Relaxed surfaces of LiBO2 (P21/c)

Miller indices refer to the conventional cell with roughly a = 5.8 Å, b = 4.4 Å, c = 6.5 Å, beta = 115.1°. A slab's termination, or an adsorbate's site, needn't be the most stable one. Unless it was free, the lattice is the bulk crystal's, which may come from another functional.

A (001) slab (8 B, 8 Li and 16 O atoms), relaxed in r2SCAN:
32
Lattice="4.3552 0 0 0 5.8127 0 0 0 23.9176" pbc="T T F"
Li 3.48 4.322 7.301
O 0.962 4.658 7.346
B 1.398 0.083 7.413
O 2.798 0.299 7.394
O 0.621 1.239 7.512
B 3.59 1.418 7.639
O 3.15 2.615 7.998
Li 1.266 2.977 8.144
Li 3.103 2.87 9.958
O 1.208 3.256 10.121
B 0.772 4.487 10.339
O 3.732 4.687 10.389
O 1.555 5.624 10.53
B 2.947 0.003 10.614
O 3.385 1.219 10.903
Li 0.927 1.604 11.064
Li 3.428 1.523 12.854
O 0.97 1.908 13.015
B 1.409 3.124 13.304
O 2.801 3.316 13.388
O 0.623 4.253 13.528
B 3.584 4.453 13.578
O 3.147 5.684 13.797
Li 1.252 0.258 13.96
Li 3.089 0.15 15.773
O 1.205 0.512 15.919
B 0.765 1.709 16.279
O 3.734 1.889 16.405
O 1.557 2.828 16.523
B 2.957 3.044 16.504
O 3.393 4.282 16.572
Li 0.875 4.618 16.617

A (10-4) slab (28 B, 28 Li and 56 O atoms), relaxed in r2SCAN:
112
Lattice="4.3552 0 0 0 21.3753 0 0 0 23.8289" pbc="T T F"
O 2.766 10.116 6.802
O 3.767 20.803 6.802
O 0.589 9.185 6.936
B 1.373 10.343 6.892
O 1.588 19.872 6.936
B 0.804 21.031 6.892
O 1.23 0.899 6.967
O 0.948 11.586 6.967
Li 3.102 1.2 7.05
B 3.549 8.989 7.06
Li 3.431 11.888 7.05
B 2.983 19.677 7.06
O 3.118 7.798 7.419
O 3.415 18.486 7.419
Li 1.279 7.483 7.476
Li 0.899 18.17 7.476
Li 1.23 1.826 8.639
Li 0.947 12.514 8.639
O 3.153 2.251 8.661
B 3.588 3.502 8.689
O 0.624 3.707 8.721
O 2.801 4.649 8.682
B 1.41 4.854 8.709
O 0.971 6.103 8.733
O 3.38 12.938 8.661
B 2.944 14.19 8.689
O 1.553 14.394 8.721
O 3.731 15.337 8.682
B 0.767 15.541 8.709
O 1.207 16.791 8.733
Li 3.433 6.512 8.759
Li 3.1 17.2 8.759
O 0.965 0.602 10.134
O 1.212 11.29 10.134
Li 3.416 1.015 10.158
O 3.741 9.828 10.163
B 0.778 10.041 10.197
Li 3.117 11.703 10.158
O 2.792 20.515 10.163
B 1.4 20.729 10.197
B 2.957 8.687 10.33
O 1.562 8.894 10.306
B 3.575 19.374 10.33
O 0.615 19.581 10.306
Li 0.936 7.027 10.479
O 3.393 7.449 10.511
Li 1.241 17.715 10.479
O 3.14 18.136 10.511
Li 0.931 1.504 11.874
O 3.386 1.925 11.898
B 2.947 3.175 11.911
O 1.555 3.379 11.943
O 3.733 4.324 11.886
B 0.77 4.529 11.917
O 1.208 5.778 11.931
Li 1.246 12.191 11.874
O 3.147 12.613 11.898
B 3.585 13.862 11.911
O 0.622 14.067 11.943
O 2.8 15.012 11.886
B 1.408 15.216 11.917
O 0.969 16.466 11.931
Li 3.109 6.2 11.955
Li 3.424 16.887 11.955
O 1.215 0.254 13.318
O 0.963 10.942 13.318
Li 3.114 0.676 13.35
Li 3.419 11.364 13.35
O 2.793 9.497 13.522
B 1.398 9.704 13.499
O 3.74 20.185 13.522
B 0.78 20.392 13.499
B 3.578 8.35 13.632
B 2.955 19.038 13.632
Li 1.239 6.688 13.671
O 3.143 7.101 13.695
O 0.615 8.563 13.666
Li 0.939 17.376 13.671
O 3.39 17.789 13.695
O 1.563 19.251 13.666
Li 1.256 1.191 15.07
O 3.149 1.6 15.096
B 3.588 2.849 15.12
O 0.624 3.054 15.147
O 2.802 3.997 15.108
B 1.411 4.201 15.139
Li 0.922 11.879 15.07
O 3.384 12.288 15.096
B 2.945 13.537 15.12
O 1.554 13.742 15.147
O 3.731 14.684 15.108
B 0.767 14.889 15.139
O 0.975 5.453 15.167
Li 3.408 5.877 15.19
O 1.202 16.14 15.167
Li 3.125 16.565 15.19
Li 3.456 0.221 16.352
O 1.237 10.593 16.41
Li 3.077 10.908 16.352
O 0.94 21.28 16.41
Li 0.924 6.503 16.779
B 0.806 9.402 16.769
Li 1.254 17.191 16.779
B 1.372 20.089 16.769
O 3.408 6.804 16.862
B 2.982 8.048 16.937
O 3.766 9.206 16.893
O 3.125 17.492 16.862
B 3.551 18.735 16.937
O 2.767 19.894 16.893
O 1.589 8.275 17.027
O 0.589 18.963 17.027

A (10-2) slab (16 B, 16 Li and 32 O atoms), relaxed in r2SCAN:
64
Lattice="4.3552 0 0 0 10.6718 0 0 0 25.128" pbc="T T F"
O 0.979 1.963 7.145
O 1.199 7.299 7.145
Li 3.467 2.273 7.155
Li 3.066 7.608 7.155
O 2.8 0.545 7.543
B 1.403 0.78 7.525
O 3.733 5.881 7.543
B 0.775 6.116 7.525
B 2.942 4.839 8.008
O 1.555 5.041 7.959
B 3.591 10.175 8.008
O 0.622 10.377 7.959
Li 0.944 3.283 8.544
O 3.381 3.671 8.458
Li 1.233 8.619 8.544
O 3.152 9.007 8.458
Li 3.103 2.886 10.209
Li 3.43 8.222 10.209
O 1.203 2.491 10.296
O 0.975 7.827 10.296
B 0.765 1.318 10.725
B 1.413 6.654 10.725
O 3.728 1.106 10.751
O 2.805 6.442 10.751
B 2.942 0.055 11.217
O 1.55 0.261 11.18
B 3.591 5.391 11.217
O 0.628 5.597 11.18
Li 1.253 3.819 11.747
O 3.153 4.223 11.662
Li 0.924 9.155 11.747
O 3.38 9.559 11.662
Li 3.431 3.382 13.381
Li 3.102 8.718 13.381
O 0.975 2.978 13.466
O 1.203 8.314 13.466
O 2.805 1.604 13.948
B 1.413 1.811 13.911
O 3.727 6.94 13.948
B 0.764 7.147 13.911
B 3.59 0.548 14.403
O 0.627 0.76 14.377
B 2.943 5.884 14.403
O 1.55 6.095 14.377
O 3.381 4.711 14.832
O 3.152 10.047 14.832
Li 0.925 4.315 14.919
Li 1.253 9.651 14.919
Li 3.122 3.918 16.584
Li 3.411 9.254 16.584
O 1.203 3.531 16.67
O 0.975 8.867 16.67
B 0.765 2.362 17.121
B 1.413 7.698 17.121
O 3.733 2.161 17.169
O 2.8 7.497 17.169
B 2.952 1.086 17.603
O 1.556 1.32 17.585
B 3.58 6.422 17.603
O 0.622 6.656 17.585
Li 1.289 4.929 17.973
O 3.157 5.238 17.983
Li 0.889 10.265 17.973
O 3.376 10.574 17.983
